Relaxed structures: Pm-3m NbO(110) on Fd-3m HfMo2(110)

3 cells of NbO(110) on 2 of HfMo2(110), with [1-11] along [001]; the film is strained by +3.4% and +3.4% in the plane and −2.5% along its normal. The learned potential PET-MAD placed the film on the substrate, for up to three pairs of terminations. DFT then relaxed up to 6 Å on each side of the interface, with the rest of the substrate held and the rest of the film rigid, and the same atoms of each slab alone.

The strained slab of Pm-3m NbO(110) alone (36 Nb and 36 O atoms), relaxed in r2SCAN+rVV10:
72
Lattice="0 7.5353 0 -10.6565 0 0 0 0 25.6" pbc="T T F"
O -6.276 1.723 6.939
O -9.828 4.236 6.938
O -2.724 6.747 6.939
Nb -4.385 0.627 7.283
Nb -7.936 3.142 7.282
Nb -0.831 5.651 7.283
O -3.453 1.945 8.387
O -7.005 4.459 8.387
O -10.557 6.97 8.387
Nb -6.878 0.847 8.637
Nb -10.429 3.358 8.637
Nb -3.326 5.87 8.637
O -0.808 1.945 9.744
O -4.361 4.456 9.744
O -7.913 6.969 9.744
Nb -9.651 0.731 9.774
Nb -2.547 3.243 9.774
Nb -6.096 5.758 9.768
Nb -4.326 0.737 9.886
Nb -7.878 3.249 9.885
Nb -0.772 5.762 9.887
O -6.054 2.056 9.989
O -9.605 4.568 9.989
O -2.502 7.079 9.989
Nb -1.56 0.828 11.376
O -8.71 2.025 11.35
Nb -5.114 3.34 11.377
O -1.605 4.536 11.35
Nb -8.669 5.854 11.377
O -5.158 7.048 11.351
Nb -9.593 0.836 12.809
Nb -4.278 0.812 12.803
O -6.042 2.074 12.797
O -0.719 2.071 12.8
Nb -7.83 3.324 12.803
Nb -2.488 3.347 12.809
O -9.594 4.586 12.797
O -4.271 4.583 12.8
Nb -0.726 5.835 12.803
Nb -6.041 5.859 12.809
O -7.823 7.094 12.8
O -2.49 7.098 12.797
Nb -6.871 0.82 14.241
O -3.404 2.022 14.247
Nb -10.424 3.332 14.241
O -6.956 4.534 14.247
Nb -3.319 5.844 14.241
O -10.508 7.045 14.247
O -0.757 2.028 15.554
O -4.31 4.54 15.554
O -7.862 7.052 15.554
Nb -9.659 0.753 15.705
Nb -2.555 3.265 15.705
Nb -6.107 5.776 15.705
Nb -4.346 0.737 15.799
Nb -7.899 3.249 15.799
Nb -0.794 5.76 15.799
O -6.146 1.957 15.906
O -9.698 4.469 15.906
O -2.594 6.981 15.906
Nb -1.537 0.891 16.961
Nb -5.089 3.403 16.961
Nb -8.641 5.914 16.961
O -8.778 1.999 17.182
O -1.674 4.51 17.182
O -5.226 7.022 17.182
Nb -9.713 0.672 18.289
Nb -2.609 3.184 18.289
Nb -6.161 5.696 18.289
O -0.965 1.739 18.68
O -4.517 4.251 18.68
O -8.07 6.763 18.68

The interface (20 Hf, 40 Mo, 36 Nb and 36 O atoms), relaxed in r2SCAN+rVV10:
132
Lattice="0 7.5353 0 -10.6565 0 0 0 0 38.4" pbc="T T F"
Mo -7.978 2.856 6.82
Mo -2.65 2.856 6.82
Mo -10.646 6.558 6.815
Mo -5.318 6.558 6.815
Mo -9.318 0.939 7.912
Mo -6.656 0.94 7.916
Mo -3.99 0.939 7.912
Mo -1.328 0.94 7.916
Hf -10.651 3.778 7.989
Hf -5.323 3.778 7.989
Hf -7.986 5.647 7.984
Hf -2.658 5.647 7.984
Mo -7.99 2.85 9.266
Mo -2.662 2.85 9.266
Mo -10.652 6.57 9.268
Mo -5.324 6.57 9.268
Hf -7.991 0.003 10.582
Hf -2.663 0.003 10.582
Hf -5.328 1.888 10.584
Hf 0 1.888 10.584
Mo -9.323 4.71 10.603
Mo -6.659 4.71 10.602
Mo -3.995 4.71 10.603
Mo -1.331 4.71 10.602
Mo -7.992 2.826 11.906
Mo -2.664 2.826 11.906
Mo -5.328 6.593 11.906
Mo 0 6.593 11.906
Mo -9.324 0.942 13.238
Mo -6.66 0.942 13.238
Mo -3.996 0.942 13.238
Mo -1.332 0.942 13.238
Hf -5.328 3.768 13.238
Hf 0 3.768 13.238
Hf -7.992 5.651 13.238
Hf -2.664 5.651 13.238
Mo -7.991 2.827 14.551
Mo -2.678 2.829 14.584
Mo -5.304 6.588 14.578
Mo -0.015 6.588 14.581
Hf -0.062 1.904 15.838
Hf -7.939 7.51 15.818
Hf -2.683 0.007 15.949
Hf -5.312 1.874 15.932
Mo -9.339 4.714 15.902
Mo -6.654 4.716 15.895
Mo -3.998 4.718 15.926
Mo -1.348 4.701 15.95
Mo -7.923 2.877 17.208
Mo -2.701 2.822 17.28
Mo -0.047 6.547 17.274
Mo -5.319 6.646 17.269
Mo -9.304 0.99 17.99
Hf -7.994 5.717 18.43
Hf -5.329 3.758 18.481
Hf -2.767 5.697 18.535
Mo -1.38 0.901 18.638
Mo -6.628 0.962 18.639
Hf -10.631 3.637 18.558
Mo -4.003 1.001 18.782
Nb -5.469 6.345 20.023
O -0.531 2.24 20.133
Nb -2.496 3.161 20.081
O -4.041 4.711 20.066
O -7.444 7.087 20.128
Nb -9.472 0.527 20.253
Nb -1.487 0.789 21.456
Nb -4.949 3.244 21.489
O -1.513 4.452 21.524
Nb -8.349 5.649 21.53
O -8.569 1.855 21.564
O -4.906 6.923 21.83
O -5.901 1.921 22.821
Nb -7.694 3.136 22.837
O -9.441 4.424 22.801
Nb -0.576 5.69 22.788
O -2.331 6.975 22.85
Nb -4.073 0.789 22.917
Nb -2.367 3.225 22.914
Nb -9.475 0.651 22.956
O -0.575 1.957 22.954
O -4.114 4.48 22.974
Nb -5.925 5.633 22.968
O -7.64 6.97 22.971
Nb -10.278 3.21 24.347
Nb -6.741 0.696 24.379
O -3.187 1.966 24.408
O -6.759 4.392 24.395
Nb -3.14 5.733 24.368
O -10.326 6.932 24.38
Nb -9.444 0.702 25.824
Nb -4.102 0.726 25.83
O -5.885 1.961 25.822
O -0.552 1.965 25.819
Nb -7.655 3.238 25.83
Nb -2.34 3.214 25.824
O -9.437 4.473 25.822
O -4.104 4.476 25.819
Nb -5.892 5.726 25.824
Nb -0.55 5.749 25.83
O -7.656 6.988 25.819
O -2.333 6.985 25.822
Nb -1.381 0.71 27.263
O -8.57 1.912 27.269
Nb -4.933 3.222 27.263
O -1.466 4.424 27.269
Nb -8.485 5.734 27.263
O -5.018 6.936 27.269
O -5.924 1.918 28.576
O -9.476 4.43 28.576
O -2.371 6.942 28.576
Nb -4.169 0.643 28.727
Nb -7.721 3.155 28.727
Nb -0.617 5.667 28.727
Nb -9.513 0.627 28.821
Nb -2.408 3.139 28.821
Nb -5.96 5.651 28.821
O -0.656 1.848 28.927
O -4.208 4.359 28.927
O -7.76 6.871 28.927
Nb -6.703 0.781 29.983
Nb -10.255 3.293 29.983
Nb -3.151 5.804 29.983
O -3.288 1.889 30.204
O -6.84 4.401 30.204
O -10.392 6.912 30.204
Nb -4.223 0.562 31.311
Nb -7.775 3.074 31.311
Nb -0.671 5.586 31.311
O -6.131 1.63 31.702
O -9.684 4.141 31.702
O -2.579 6.653 31.702
